Relaxed structures from a DFT study of S substituting for W at the (112)[1-10] symmetric tilt grain boundary in C11b WSi2

They can include metastable forms and reference structures, such as a clean host or a free molecule. Learned potentials proposed many of the starting structures, and made any amorphous part.

A periodic cell (SSi112W55), relaxed in r2SCAN with the first 20 atoms held:
168
Lattice="9.0838 0 0 4.5419 9.0292 0 0 0 28.2656" pbc="T T T"
W 1.135 0.499 0
W 5.677 0.499 0
W 5.677 5.014 0
W 10.219 5.014 0
Si 3.406 3.992 1.119
Si 7.948 3.992 1.119
Si 7.948 8.506 1.119
Si 12.49 8.506 1.119
Si 5.677 2.716 1.341
Si 10.219 2.716 1.341
Si 5.677 7.231 1.341
Si 10.219 7.231 1.341
Si 5.677 2.716 26.925
Si 10.219 2.716 26.925
Si 5.677 7.231 26.925
Si 10.219 7.231 26.925
Si 3.406 3.992 27.147
Si 7.948 3.992 27.147
Si 7.948 8.506 27.147
Si 12.49 8.506 27.147
W 3.406 1.678 2.205
W 7.948 1.678 2.206
W 3.406 6.193 2.205
W 7.948 6.193 2.205
Si 1.135 0.539 2.756
Si 5.677 0.54 2.757
Si 5.677 5.054 2.757
Si 10.219 5.054 2.756
Si 12.489 8.458 3.55
Si 3.406 3.943 3.551
Si 7.948 3.943 3.551
Si 7.948 8.458 3.55
W 5.676 2.806 4.088
W 10.219 2.806 4.087
W 5.677 7.321 4.088
W 10.218 7.321 4.088
Si 3.406 1.685 4.748
Si 3.406 6.201 4.749
Si 7.947 6.2 4.75
Si 7.948 1.686 4.75
Si 1.134 0.547 5.411
Si 5.677 0.547 5.413
Si 5.677 5.059 5.412
Si 10.219 5.06 5.409
W 3.406 3.946 6.092
W 7.948 3.947 6.092
W 7.946 8.461 6.092
W 12.491 8.462 6.089
Si 5.677 2.825 6.708
Si 10.219 2.825 6.702
Si 5.677 7.339 6.703
Si 10.218 7.341 6.704
Si 3.407 1.686 7.394
Si 7.945 1.688 7.403
Si 3.407 6.205 7.393
Si 7.948 6.201 7.397
W 1.133 0.568 8.01
W 5.679 0.565 8.008
W 5.678 5.079 8.013
W 10.218 5.079 8.002
Si 3.404 3.97 8.709
Si 7.947 3.965 8.7
Si 7.949 8.483 8.695
Si 12.49 8.484 8.697
Si 10.218 2.822 9.336
Si 5.682 7.34 9.346
Si 10.219 7.339 9.348
Si 5.666 2.824 9.361
W 3.419 1.696 10.004
W 7.929 1.705 10.025
W 3.411 6.223 9.982
W 7.947 6.218 10.008
Si 1.141 0.56 10.56
Si 5.684 0.565 10.566
Si 5.669 5.085 10.57
Si 10.206 5.079 10.559
Si 7.966 8.46 11.346
Si 3.377 4.02 11.382
Si 7.955 3.981 11.371
Si 12.502 8.462 11.369
W 10.192 2.802 11.839
W 10.234 7.332 11.888
W 5.703 7.355 11.883
W 5.678 2.835 11.976
Si 3.312 1.724 12.654
Si 7.968 1.782 12.79
Si 3.433 6.276 12.753
Si 8.018 6.283 12.785
Si 1.115 0.516 13.008
Si 5.712 0.465 13.007
Si 10.332 4.983 13.029
Si 5.787 5.111 13.02
S 4.328 3.215 14.132
W 8.009 3.985 14.132
W 7.983 8.531 14.133
W 12.502 8.496 14.133
Si 10.333 4.984 15.237
Si 5.785 5.112 15.246
Si 1.116 0.517 15.258
Si 5.712 0.465 15.259
Si 7.968 1.782 15.476
Si 3.434 6.276 15.513
Si 8.018 6.284 15.481
Si 3.312 1.725 15.611
W 5.678 2.836 16.29
W 10.192 2.802 16.427
W 10.233 7.333 16.378
W 5.703 7.356 16.383
Si 3.377 4.021 16.883
Si 7.954 3.981 16.895
Si 7.966 8.461 16.92
Si 12.502 8.463 16.897
Si 1.141 0.56 17.706
Si 5.683 0.565 17.7
Si 5.669 5.086 17.696
Si 10.206 5.079 17.707
W 7.929 1.706 18.241
W 3.418 1.697 18.262
W 3.411 6.223 18.284
W 7.947 6.218 18.258
Si 5.665 2.824 18.905
Si 10.218 2.823 18.93
Si 5.682 7.341 18.92
Si 10.219 7.34 18.918
Si 3.404 3.97 19.557
Si 7.947 3.966 19.566
Si 7.949 8.484 19.571
Si 12.49 8.484 19.569
W 1.133 0.568 20.256
W 5.679 0.565 20.258
W 5.678 5.079 20.253
W 10.217 5.079 20.263
Si 3.407 1.686 20.872
Si 7.945 1.689 20.863
Si 3.407 6.205 20.873
Si 7.947 6.201 20.869
Si 5.677 2.826 21.557
Si 10.219 2.825 21.563
Si 5.676 7.339 21.563
Si 10.218 7.341 21.562
W 3.406 3.946 22.174
W 7.947 3.947 22.174
W 7.946 8.462 22.174
W 12.491 8.462 22.177
Si 1.134 0.547 22.854
Si 5.677 0.547 22.853
Si 5.677 5.06 22.853
Si 10.219 5.061 22.857
Si 3.406 1.686 23.518
Si 7.948 1.687 23.516
Si 3.406 6.201 23.517
Si 7.947 6.2 23.516
W 5.676 2.807 24.177
W 10.219 2.807 24.179
W 5.677 7.321 24.178
W 10.218 7.322 24.178
Si 3.406 3.943 24.715
Si 7.947 3.943 24.715
Si 7.948 8.458 24.716
Si 12.489 8.458 24.716
Si 1.135 0.54 25.509
Si 5.677 0.54 25.509
Si 5.677 5.054 25.509
Si 10.219 5.055 25.51
W 3.406 1.678 26.061
W 7.948 1.678 26.06
W 3.406 6.193 26.061
W 7.948 6.193 26.06

A periodic cell (SSi112W55), relaxed in r2SCAN with the first 20 atoms held:
168
Lattice="9.0838 0 0 4.5419 9.0292 0 0 0 28.2656" pbc="T T T"
W 1.135 0.499 0
W 5.677 0.499 0
W 5.677 5.014 0
W 10.219 5.014 0
Si 3.406 3.992 1.119
Si 7.948 3.992 1.119
Si 7.948 8.506 1.119
Si 12.49 8.506 1.119
Si 5.677 2.716 1.341
Si 10.219 2.716 1.341
Si 5.677 7.231 1.341
Si 10.219 7.231 1.341
Si 5.677 2.716 26.925
Si 10.219 2.716 26.925
Si 5.677 7.231 26.925
Si 10.219 7.231 26.925
Si 3.406 3.992 27.147
Si 7.948 3.992 27.147
Si 7.948 8.506 27.147
Si 12.49 8.506 27.147
W 3.4 1.676 2.216
W 7.941 1.676 2.214
W 3.401 6.191 2.214
W 7.941 6.191 2.214
Si 1.129 0.539 2.755
Si 5.67 0.539 2.758
Si 5.67 5.053 2.756
Si 10.213 5.054 2.756
Si 3.397 3.941 3.555
Si 7.939 3.942 3.553
Si 7.939 8.456 3.555
Si 12.48 8.456 3.555
W 5.667 2.805 4.103
W 10.209 2.805 4.101
W 5.667 7.322 4.099
W 10.21 7.322 4.1
Si 3.395 1.685 4.757
Si 7.937 1.685 4.753
Si 3.393 6.2 4.753
Si 7.938 6.202 4.753
Si 1.124 0.542 5.416
Si 5.661 0.544 5.421
Si 5.664 5.056 5.411
Si 10.206 5.059 5.412
W 3.392 3.946 6.107
W 7.932 3.948 6.101
W 7.94 8.462 6.111
W 12.469 8.463 6.111
Si 5.66 2.823 6.709
Si 10.203 2.83 6.713
Si 5.661 7.337 6.695
Si 10.205 7.342 6.714
Si 3.376 1.692 7.425
Si 7.932 1.688 7.4
Si 3.393 6.199 7.4
Si 7.932 6.2 7.401
W 1.12 0.561 8.018
W 5.662 5.077 8.02
W 10.199 5.079 8.033
W 5.655 0.58 8.062
Si 3.383 3.973 8.712
Si 7.915 3.965 8.697
Si 7.934 8.475 8.704
Si 12.477 8.48 8.704
Si 10.159 2.829 9.312
Si 5.678 7.303 9.319
Si 5.645 2.821 9.379
Si 10.213 7.34 9.381
W 7.935 1.714 10.038
W 3.399 6.217 10.03
W 7.954 6.208 10.03
W 3.325 1.732 10.084
Si 1.058 0.466 10.531
Si 5.659 0.563 10.605
Si 5.693 5.046 10.565
Si 10.217 5.086 10.564
Si 8.013 3.929 11.405
Si 3.445 4.056 11.407
Si 7.968 8.442 11.37
Si 12.494 8.485 11.377
W 5.684 7.28 11.843
W 5.647 2.818 11.92
W 10.232 7.328 11.921
S 1.646 2.06 12.084
Si 7.867 1.818 12.786
Si 3.411 6.313 12.812
Si 8.003 6.287 12.81
Si 10.253 4.816 12.887
Si 5.768 0.472 13.033
Si 3.643 1.771 13.029
Si 5.712 5.038 13.001
Si 1.241 0.186 13.155
W 7.919 4.023 14.117
W 12.528 8.556 14.119
W 3.52 4.068 14.172
W 8.046 8.507 14.159
Si 10.266 5.033 15.169
Si 5.725 0.545 15.285
Si 1.13 0.586 15.318
Si 5.708 5.046 15.258
Si 3.438 1.815 15.54
Si 7.972 1.824 15.489
Si 3.433 6.335 15.478
Si 7.99 6.3 15.487
W 5.705 7.376 16.348
W 10.243 7.359 16.338
W 5.702 2.845 16.368
W 10.242 2.856 16.351
Si 3.435 3.995 16.912
Si 7.973 3.986 16.905
Si 7.972 8.494 16.908
Si 12.516 8.493 16.915
Si 1.162 0.579 17.725
Si 5.699 0.577 17.706
Si 5.7 5.103 17.697
Si 10.243 5.1 17.669
W 3.428 1.719 18.241
W 7.97 1.716 18.236
W 3.428 6.235 18.237
W 7.972 6.233 18.227
Si 5.701 2.838 18.909
Si 10.238 2.842 18.9
Si 5.699 7.349 18.901
Si 10.24 7.348 18.894
Si 3.425 3.978 19.566
Si 7.968 3.978 19.562
Si 7.968 8.491 19.566
Si 12.508 8.491 19.566
W 1.154 0.576 20.249
W 5.694 0.575 20.244
W 5.696 5.091 20.243
W 10.236 5.09 20.235
Si 3.423 1.694 20.863
Si 7.965 1.694 20.861
Si 3.422 6.21 20.857
Si 7.966 6.208 20.857
Si 5.692 2.833 21.555
Si 10.234 2.835 21.553
Si 5.692 7.347 21.555
Si 10.234 7.346 21.552
W 3.42 3.954 22.164
W 7.962 3.953 22.163
W 7.963 8.467 22.164
W 12.504 8.467 22.165
Si 5.69 0.55 22.848
Si 5.69 5.065 22.848
Si 10.232 5.065 22.844
Si 1.148 0.55 22.851
Si 3.418 1.69 23.511
Si 7.959 1.691 23.511
Si 3.417 6.205 23.51
Si 7.96 6.205 23.51
W 5.687 2.81 24.17
W 10.229 2.81 24.17
W 5.687 7.324 24.17
W 10.229 7.324 24.169
Si 3.415 3.946 24.711
Si 7.957 3.946 24.711
Si 7.957 8.46 24.711
Si 12.499 8.46 24.711
Si 1.142 0.543 25.505
Si 5.684 0.542 25.505
Si 5.684 5.057 25.505
Si 10.226 5.057 25.504
W 3.413 1.679 26.056
W 7.955 1.679 26.055
W 3.413 6.193 26.055
W 7.955 6.193 26.055

A slab (SSi112W55), relaxed in r2SCAN with the first 20 atoms held:
168
Lattice="9.0838 0 0 4.5419 9.0292 0 0 0 40.47" pbc="T T F"
Si 5.676 2.762 17.906
Si 10.218 2.762 17.906
Si 5.676 7.276 17.906
Si 10.218 7.276 17.906
Si 3.405 4.038 18.129
Si 7.947 4.038 18.129
Si 7.947 8.552 18.129
Si 12.489 8.552 18.129
W 1.134 0.542 19.252
W 5.676 0.542 19.252
W 5.676 5.057 19.252
W 10.218 5.057 19.252
Si 3.405 4.036 20.371
Si 7.947 4.036 20.371
Si 7.947 8.551 20.371
Si 12.489 8.551 20.371
Si 5.676 2.761 20.596
Si 10.218 2.761 20.596
Si 5.676 7.275 20.596
Si 10.218 7.275 20.596
Si 3.405 2.213 6.501
Si 7.947 2.213 6.501
Si 3.405 6.727 6.502
Si 7.947 6.727 6.502
W 5.676 2.812 7.374
W 10.218 2.812 7.374
W 5.676 7.327 7.374
W 10.218 7.327 7.374
Si 3.405 4.01 7.986
Si 7.947 4.01 7.986
Si 7.947 8.524 7.986
Si 12.489 8.524 7.986
Si 1.134 0.6 8.485
Si 5.676 0.6 8.485
Si 5.676 5.115 8.485
Si 10.218 5.115 8.485
W 3.405 1.739 9.262
W 7.947 1.739 9.262
W 3.405 6.254 9.262
W 7.947 6.254 9.262
Si 5.676 2.852 9.885
Si 10.218 2.852 9.885
Si 5.676 7.367 9.885
Si 10.218 7.367 9.885
Si 3.405 3.995 10.537
Si 7.947 3.995 10.537
Si 7.947 8.51 10.537
Si 12.489 8.51 10.537
W 1.134 0.604 11.21
W 5.676 0.604 11.21
W 5.676 5.119 11.21
W 10.218 5.119 11.21
Si 3.405 1.728 11.841
Si 7.947 1.728 11.841
Si 3.405 6.243 11.841
Si 7.947 6.243 11.841
Si 5.676 2.861 12.528
Si 10.218 2.861 12.528
Si 5.676 7.376 12.528
Si 10.218 7.376 12.528
W 3.405 3.992 13.15
W 7.947 3.992 13.15
W 7.947 8.507 13.151
W 12.489 8.507 13.151
Si 1.134 0.593 13.814
Si 5.676 0.593 13.814
Si 5.676 5.107 13.814
Si 10.218 5.107 13.814
Si 3.405 1.728 14.492
Si 7.947 1.728 14.492
Si 3.405 6.242 14.492
Si 7.947 6.242 14.492
W 5.676 2.853 15.151
W 10.218 2.853 15.151
W 5.676 7.368 15.15
W 10.218 7.368 15.15
Si 3.405 3.988 15.692
Si 7.947 3.988 15.692
Si 7.947 8.503 15.692
Si 12.489 8.503 15.692
Si 1.134 0.586 16.481
Si 5.676 0.586 16.481
Si 5.676 5.101 16.48
Si 10.218 5.101 16.48
W 3.405 1.722 17.039
W 7.947 1.722 17.039
W 3.405 6.237 17.039
W 7.947 6.237 17.039
W 3.405 1.722 21.462
W 7.947 1.722 21.462
W 3.405 6.237 21.464
W 7.947 6.237 21.463
Si 1.134 0.585 22.019
Si 5.676 0.585 22.017
Si 5.676 5.099 22.018
Si 10.218 5.099 22.019
Si 3.405 3.988 22.809
Si 7.947 3.987 22.809
Si 7.947 8.502 22.807
Si 12.489 8.501 22.809
W 5.677 2.851 23.347
W 10.218 2.851 23.349
W 5.677 7.366 23.349
W 10.218 7.366 23.349
Si 3.405 1.729 24.009
Si 7.947 1.73 24.012
Si 3.405 6.245 24.013
Si 7.948 6.244 24.012
Si 1.135 0.592 24.685
Si 5.676 0.59 24.68
Si 5.676 5.108 24.683
Si 10.218 5.107 24.686
W 3.405 3.991 25.349
W 7.947 3.992 25.353
W 7.948 8.504 25.351
W 12.49 8.504 25.353
Si 5.675 2.869 25.969
Si 10.219 2.869 25.975
Si 5.676 7.385 25.979
Si 10.219 7.383 25.978
Si 3.405 1.731 26.659
Si 7.949 1.734 26.664
Si 3.406 6.241 26.665
Si 7.947 6.247 26.664
W 1.123 0.604 27.287
W 5.689 0.602 27.281
W 5.676 5.129 27.284
W 10.22 5.128 27.288
Si 3.403 4.007 27.975
Si 7.949 4.008 27.963
Si 7.947 8.516 27.959
Si 12.491 8.517 27.963
Si 5.669 2.862 28.587
Si 10.225 2.866 28.612
Si 5.682 7.382 28.63
Si 10.215 7.37 28.624
W 3.405 1.733 29.202
W 7.952 1.752 29.269
W 3.405 6.257 29.298
W 7.946 6.26 29.261
Si 1.152 0.625 29.935
Si 5.664 0.6 29.894
Si 5.681 5.138 29.916
Si 10.208 5.132 29.945
Si 3.404 3.969 30.627
Si 7.927 4.011 30.602
Si 7.948 8.532 30.609
Si 12.495 8.508 30.588
W 5.646 2.848 31.138
W 10.244 2.889 31.2
W 5.684 7.396 31.206
W 10.221 7.355 31.216
Si 7.942 1.757 31.966
Si 3.418 1.859 32.013
Si 3.425 6.266 32.013
Si 7.911 6.284 32.082
Si 5.713 0.604 32.416
Si 1.143 0.696 32.503
Si 5.556 5.068 32.454
Si 10.148 5.106 32.555
W 7.808 3.937 33.099
W 12.503 8.504 33.074
W 7.973 8.601 33.097
Si 5.592 2.951 33.704
Si 10.033 3.077 33.787
Si 10.239 7.796 33.897
Si 5.7 7.913 33.956
S 3.669 2.007 34.425

A slab (SSi112W55), relaxed in r2SCAN with the first 20 atoms held:
168
Lattice="9.0838 0 0 4.5419 9.0292 0 0 0 40.47" pbc="T T F"
Si 5.676 2.762 17.906
Si 10.218 2.762 17.906
Si 5.676 7.276 17.906
Si 10.218 7.276 17.906
Si 3.405 4.038 18.129
Si 7.947 4.038 18.129
Si 7.947 8.552 18.129
Si 12.489 8.552 18.129
W 1.134 0.542 19.252
W 5.676 0.542 19.252
W 5.676 5.057 19.252
W 10.218 5.057 19.252
Si 3.405 4.036 20.371
Si 7.947 4.036 20.371
Si 7.947 8.551 20.371
Si 12.489 8.551 20.371
Si 5.676 2.761 20.596
Si 10.218 2.761 20.596
Si 5.676 7.275 20.596
Si 10.218 7.275 20.596
S 4.876 1.663 5.35
Si 8.014 2.239 6.503
Si 3.409 6.684 6.52
Si 7.946 6.705 6.514
Si 3.241 2.074 6.575
W 5.718 2.775 7.331
W 10.19 2.857 7.402
W 5.675 7.335 7.369
W 10.22 7.322 7.373
Si 3.39 4.01 7.944
Si 7.914 4.019 8.01
Si 7.944 8.524 7.973
Si 12.491 8.519 7.975
Si 1.112 0.613 8.484
Si 5.695 0.593 8.526
Si 5.666 5.118 8.463
Si 10.224 5.13 8.499
W 3.413 1.743 9.229
W 7.936 1.744 9.265
W 3.41 6.254 9.262
W 7.944 6.261 9.267
Si 5.672 2.86 9.897
Si 10.216 2.854 9.895
Si 5.678 7.37 9.881
Si 10.217 7.363 9.888
Si 3.402 4.001 10.527
Si 7.949 4 10.546
Si 7.945 8.514 10.533
Si 12.49 8.51 10.537
W 1.136 0.609 11.204
W 5.675 0.604 11.205
W 5.675 5.12 11.207
W 10.218 5.12 11.215
Si 3.407 1.725 11.839
Si 7.946 1.729 11.842
Si 3.406 6.244 11.841
Si 7.945 6.246 11.844
Si 5.676 2.863 12.528
Si 10.219 2.862 12.531
Si 5.675 7.379 12.528
Si 10.218 7.378 12.53
W 3.405 3.991 13.146
W 12.49 8.507 13.15
W 7.946 3.992 13.153
W 7.945 8.508 13.151
Si 1.133 0.593 13.813
Si 5.676 0.593 13.815
Si 5.676 5.109 13.813
Si 10.218 5.108 13.816
Si 3.405 1.728 14.491
Si 7.947 1.728 14.493
Si 3.405 6.243 14.491
Si 7.946 6.244 14.492
W 5.676 2.853 15.149
W 10.218 2.853 15.15
W 5.675 7.367 15.151
W 10.218 7.368 15.15
Si 3.405 3.989 15.691
Si 7.947 3.989 15.693
Si 7.946 8.503 15.692
Si 12.489 8.503 15.692
Si 1.134 0.586 16.48
Si 5.676 0.586 16.481
Si 5.676 5.101 16.48
Si 10.218 5.101 16.481
W 3.405 1.722 17.039
W 7.947 1.722 17.039
W 3.405 6.237 17.038
W 7.947 6.237 17.039
W 3.405 1.721 21.462
W 7.947 1.721 21.464
W 3.405 6.236 21.465
W 7.947 6.236 21.463
Si 1.134 0.584 22.018
Si 5.676 0.584 22.018
Si 5.676 5.099 22.018
Si 10.218 5.099 22.018
Si 3.405 3.987 22.81
Si 7.947 3.985 22.808
Si 7.947 8.501 22.807
Si 12.489 8.5 22.809
W 5.676 2.85 23.35
W 10.217 2.85 23.35
W 5.676 7.365 23.35
W 10.217 7.365 23.35
Si 3.405 1.729 24.007
Si 7.947 1.728 24.012
Si 3.405 6.245 24.014
Si 7.947 6.243 24.009
Si 1.133 0.59 24.684
Si 5.676 0.59 24.684
Si 5.675 5.106 24.683
Si 10.218 5.106 24.683
W 3.405 3.992 25.354
W 7.946 3.99 25.354
W 7.946 8.504 25.351
W 12.488 8.503 25.355
Si 5.674 2.868 25.973
Si 10.218 2.868 25.973
Si 5.673 7.384 25.977
Si 10.219 7.384 25.977
Si 3.404 1.728 26.647
Si 7.946 1.731 26.668
Si 3.404 6.243 26.668
Si 7.946 6.244 26.652
W 1.122 0.606 27.288
W 5.687 0.606 27.288
W 5.674 5.127 27.29
W 10.219 5.127 27.29
Si 3.405 4.008 27.981
Si 7.947 4 27.953
Si 7.946 8.519 27.953
Si 12.488 8.519 27.969
Si 5.665 2.863 28.609
Si 10.228 2.863 28.609
Si 5.675 7.379 28.622
Si 10.218 7.379 28.623
W 3.405 1.725 29.213
W 7.946 6.254 29.247
W 7.947 1.755 29.288
W 3.405 6.256 29.302
Si 1.131 0.61 29.933
Si 5.678 0.61 29.933
Si 5.678 5.141 29.922
Si 10.215 5.141 29.921
Si 7.947 4.002 30.577
Si 7.946 8.502 30.571
Si 12.488 8.516 30.617
Si 3.405 3.989 30.653
W 5.628 2.873 31.189
W 10.265 2.872 31.189
W 5.669 7.386 31.201
W 10.224 7.386 31.2
Si 3.405 1.712 31.803
Si 7.947 1.784 32.024
Si 3.405 6.263 32.049
Si 7.946 6.289 31.952
Si 5.646 5.085 32.473
Si 10.249 5.085 32.472
Si 1.166 0.69 32.559
Si 5.644 0.69 32.56
W 7.947 4.032 33.063
W 7.946 8.481 33.074
W 12.489 8.507 33.103
Si 5.846 3.031 33.808
Si 10.051 3.037 33.809
Si 5.678 7.834 33.934
Si 10.216 7.831 33.932

A slab (SSi112W55), relaxed in r2SCAN with the first 20 atoms held:
168
Lattice="9.0838 0 0 4.5419 9.0292 0 0 0 40.47" pbc="T T F"
Si 5.676 2.762 17.906
Si 10.218 2.762 17.906
Si 5.676 7.276 17.906
Si 10.218 7.276 17.906
Si 3.405 4.038 18.129
Si 7.947 4.038 18.129
Si 7.947 8.552 18.129
Si 12.489 8.552 18.129
W 1.134 0.542 19.252
W 5.676 0.542 19.252
W 5.676 5.057 19.252
W 10.218 5.057 19.252
Si 3.405 4.036 20.371
Si 7.947 4.036 20.371
Si 7.947 8.551 20.371
Si 12.489 8.551 20.371
Si 5.676 2.761 20.596
Si 10.218 2.761 20.596
Si 5.676 7.275 20.596
Si 10.218 7.275 20.596
Si 3.405 2.213 6.502
Si 7.947 2.213 6.502
Si 3.405 6.728 6.502
Si 7.947 6.728 6.502
W 5.676 2.813 7.374
W 10.218 2.813 7.374
W 5.676 7.328 7.374
W 10.218 7.328 7.374
Si 3.405 4.011 7.986
Si 7.947 4.011 7.986
Si 7.947 8.525 7.986
Si 12.489 8.525 7.986
Si 1.134 0.601 8.485
Si 5.676 0.601 8.485
Si 5.676 5.116 8.485
Si 10.218 5.116 8.485
W 3.405 1.74 9.262
W 7.947 1.74 9.262
W 3.405 6.255 9.262
W 7.947 6.255 9.262
Si 5.676 2.853 9.885
Si 10.218 2.853 9.885
Si 5.676 7.367 9.885
Si 10.218 7.367 9.885
Si 3.405 3.996 10.537
Si 7.947 3.996 10.537
Si 7.947 8.511 10.537
Si 12.489 8.511 10.537
W 1.134 0.605 11.21
W 5.676 0.605 11.21
W 5.676 5.119 11.21
W 10.218 5.119 11.21
Si 3.405 1.729 11.841
Si 7.947 1.729 11.841
Si 3.405 6.243 11.841
Si 7.947 6.243 11.841
Si 5.676 2.862 12.528
Si 10.218 2.862 12.528
Si 5.676 7.377 12.528
Si 10.218 7.377 12.528
W 3.405 3.992 13.151
W 7.947 3.992 13.151
W 7.947 8.507 13.151
W 12.489 8.507 13.151
Si 1.134 0.593 13.814
Si 5.676 0.593 13.814
Si 5.676 5.108 13.814
Si 10.218 5.108 13.814
Si 3.405 1.728 14.492
Si 7.947 1.728 14.492
Si 3.405 6.243 14.492
Si 7.947 6.243 14.492
W 5.676 2.853 15.151
W 10.218 2.853 15.151
W 5.676 7.368 15.151
W 10.218 7.368 15.151
Si 3.405 3.989 15.692
Si 7.947 3.989 15.692
Si 7.947 8.503 15.692
Si 12.489 8.503 15.692
Si 1.134 0.586 16.48
Si 5.676 0.586 16.48
Si 5.676 5.101 16.48
Si 10.218 5.101 16.48
W 3.405 1.722 17.04
W 7.947 1.722 17.04
W 3.405 6.237 17.04
W 7.947 6.237 17.04
W 3.405 1.722 21.464
W 7.947 1.722 21.464
W 3.406 6.236 21.465
W 7.947 6.236 21.463
Si 1.134 0.584 22.018
Si 5.676 0.585 22.018
Si 5.676 5.099 22.02
Si 10.218 5.099 22.017
Si 3.406 3.987 22.809
Si 7.947 3.986 22.807
Si 7.947 8.502 22.808
Si 12.489 8.501 22.808
W 5.676 2.851 23.354
W 10.218 2.852 23.352
W 5.677 7.365 23.354
W 10.217 7.366 23.351
Si 3.405 1.73 24.009
Si 7.947 1.729 24.009
Si 3.406 6.244 24.011
Si 7.946 6.243 24.008
Si 1.134 0.592 24.684
Si 5.676 0.594 24.686
Si 5.676 5.106 24.689
Si 10.218 5.107 24.682
W 3.406 3.991 25.358
W 7.946 3.991 25.352
W 7.946 8.506 25.352
W 12.49 8.504 25.352
Si 5.676 2.871 25.98
Si 10.218 2.87 25.974
Si 5.675 7.385 25.979
Si 10.219 7.386 25.97
Si 7.947 6.245 26.65
Si 3.405 1.729 26.654
Si 7.948 1.731 26.654
Si 3.403 6.243 26.658
W 1.129 0.614 27.294
W 5.682 0.614 27.293
W 5.675 5.123 27.31
W 10.217 5.127 27.285
Si 7.947 4.003 27.948
Si 3.405 4.011 27.972
Si 7.945 8.523 27.953
Si 12.488 8.519 27.957
Si 5.672 2.863 28.633
Si 10.227 2.871 28.626
Si 5.673 7.373 28.621
Si 10.215 7.385 28.594
W 3.414 1.738 29.246
W 7.931 6.252 29.236
W 7.951 1.751 29.26
W 3.409 6.252 29.264
Si 1.139 0.605 29.924
Si 10.204 5.155 29.935
Si 5.676 0.66 29.975
Si 5.669 5.14 29.993
Si 3.346 3.993 30.587
Si 7.945 4.003 30.557
Si 7.947 8.494 30.569
Si 12.498 8.513 30.595
W 10.234 7.421 31.137
W 10.228 2.861 31.166
W 5.669 7.354 31.227
W 5.641 2.915 31.306
Si 7.934 1.714 31.843
Si 3.364 1.664 31.857
Si 3.322 6.305 31.914
Si 8.091 6.269 31.899
Si 1.202 0.585 32.53
Si 10.279 5.143 32.542
Si 5.643 0.64 32.765
Si 6.019 5.304 32.822
W 8.099 3.911 33.044
W 7.969 8.436 33.071
W 12.518 8.528 33.118
S 4.349 3.915 33.362
Si 10.267 7.466 33.82
Si 6.092 2.69 33.916
Si 5.713 7.589 33.917
Si 8.533 1.706 34.186
